Relaxed structures: Pm-3n V3Sn(100) on Fm-3m Cu(100)

1 cell of V3Sn(100) on 4 of Cu(100), with [001] along [011]; the film is strained by +2.4% and +2.4% in the plane and −1.9% along its normal. The learned potential PET-MAD placed the film on the substrate, for up to three pairs of terminations. DFT then relaxed up to 6 Å on each side of the interface, with the rest of the substrate held and the rest of the film rigid, and the same atoms of each slab alone.

The interface (28 Cu, 5 Sn and 15 V atoms), relaxed in r2SCAN+rVV10:
48
Lattice="5.0479 0 0 0 5.0479 0 0 0 36" pbc="T T F"
Cu 0 2.523 6.51
Cu 2.524 2.523 6.51
Cu 0 5.047 6.51
Cu 2.524 5.047 6.51
Cu 1.261 1.261 8.228
Cu 3.785 1.261 8.228
Cu 1.261 3.784 8.228
Cu 3.785 3.784 8.228
Cu 0.001 0.001 10.005
Cu 2.525 0.001 10.005
Cu 0.001 2.525 10.005
Cu 2.525 2.525 10.005
Cu 1.262 1.262 11.759
Cu 3.786 1.262 11.759
Cu 1.262 3.786 11.759
Cu 3.786 3.786 11.759
Cu 0 0.003 13.518
Cu 2.524 0.005 13.549
Cu 0 2.521 13.517
Cu 2.524 2.518 13.549
Cu 1.22 1.262 15.323
Cu 3.829 1.263 15.323
Cu 1.235 3.785 15.31
Cu 3.813 3.786 15.31
Cu 2.526 0.048 17.001
Cu 2.523 2.472 17
Cu 5.046 2.548 17.244
Cu 0.001 5.034 17.236
V 1.289 1.26 19.142
V 3.757 1.259 19.145
Sn 2.518 3.782 19.145
V 5.043 3.791 20.192
V 2.529 0.077 21.479
Sn 0.004 1.269 21.509
V 2.529 2.463 21.494
V 0.001 3.793 22.687
V 1.308 1.278 23.897
V 3.745 1.283 23.898
Sn 2.526 3.804 23.896
V 0.002 3.799 25.083
Sn 5.047 1.275 26.222
V 2.521 0.071 26.347
V 2.521 2.482 26.344
V 0.004 3.802 27.581
V 1.221 1.276 28.58
V 3.84 1.275 28.586
Sn 2.528 3.799 28.856
V 0.004 3.797 29.632

The strained slab of Pm-3n V3Sn(100) alone (5 Sn and 15 V atoms), relaxed in r2SCAN+rVV10:
20
Lattice="5.0479 0 0 0 5.0479 0 0 0 24" pbc="T T F"
Sn 2.534 3.803 6.558
V 1.53 1.278 7.073
V 3.535 1.28 7.073
V 0.01 3.803 7.997
V 2.532 2.566 9.191
V 2.531 5.042 9.19
Sn 0.008 1.279 9.303
V 0.009 3.803 10.436
V 1.314 1.28 11.671
V 3.752 1.285 11.672
Sn 2.533 3.805 11.67
V 0.009 3.8 12.856
Sn 0.005 1.277 13.996
V 2.528 0.073 14.121
V 2.528 2.483 14.118
V 0.011 3.804 15.355
V 1.227 1.278 16.354
V 3.846 1.276 16.36
Sn 2.535 3.801 16.63
V 0.011 3.799 17.406

The interface (28 Cu, 5 Sn and 15 V atoms), relaxed in r2SCAN+rVV10:
48
Lattice="5.0479 0 0 0 5.0479 0 0 0 35.84" pbc="T T F"
Cu 0 2.523 6.524
Cu 2.524 2.523 6.524
Cu 0 5.047 6.524
Cu 2.524 5.047 6.524
Cu 1.261 1.261 8.242
Cu 3.785 1.261 8.242
Cu 1.261 3.784 8.242
Cu 3.785 3.784 8.242
Cu 0.001 0.001 10.02
Cu 2.525 0.001 10.02
Cu 0.001 2.525 10.02
Cu 2.525 2.525 10.02
Cu 1.262 1.262 11.774
Cu 3.786 1.262 11.774
Cu 1.262 3.786 11.774
Cu 3.786 3.786 11.774
Cu 0.013 2.529 13.531
Cu 2.514 2.528 13.531
Cu 0.005 0.019 13.559
Cu 2.523 0.019 13.558
Cu 3.789 1.332 15.315
Cu 1.266 3.789 15.33
Cu 3.789 3.761 15.271
Cu 1.267 1.317 15.383
Cu 2.621 5.041 16.997
Cu 4.958 5.045 16.989
Cu 2.565 2.595 17.233
Cu 5.028 2.606 17.238
V 1.255 0.771 18.71
V 3.812 1.704 19.425
V 3.82 4.404 19.448
Sn 1.299 3.239 19.566
V 1.194 0.613 20.826
Sn 3.728 0.579 21.946
V 4.935 3.101 21.937
V 2.513 3.093 22.058
V 1.216 0.618 23.159
V 3.631 1.917 24.371
Sn 1.111 3.136 24.373
V 3.633 4.356 24.37
V 1.125 0.614 25.627
Sn 3.649 0.612 26.748
V 2.378 3.137 26.802
V 4.924 3.138 26.817
V 1.123 0.613 27.975
V 3.672 2.122 28.978
V 3.676 4.144 28.971
Sn 1.147 3.138 29.442

The strained slab of Pm-3n V3Sn(100) alone (5 Sn and 15 V atoms), relaxed in r2SCAN+rVV10:
20
Lattice="5.0479 0 0 0 5.0479 0 0 0 24" pbc="T T F"
V 1.608 0.779 6.487
Sn 0.922 3.303 7.293
V 3.48 2.017 7.632
V 3.48 4.589 7.632
V 1.147 0.779 8.625
V 2.4 3.303 9.79
Sn 3.634 0.779 9.996
V 4.833 3.303 9.96
V 1.097 0.778 11.166
V 3.729 2.083 12.333
Sn 1.209 3.302 12.335
V 3.731 4.521 12.332
V 1.223 0.78 13.589
Sn 3.747 0.778 14.71
V 2.476 3.303 14.764
V 5.022 3.304 14.779
V 1.221 0.779 15.937
V 3.77 2.288 16.94
V 3.774 4.309 16.933
Sn 1.245 3.304 17.404
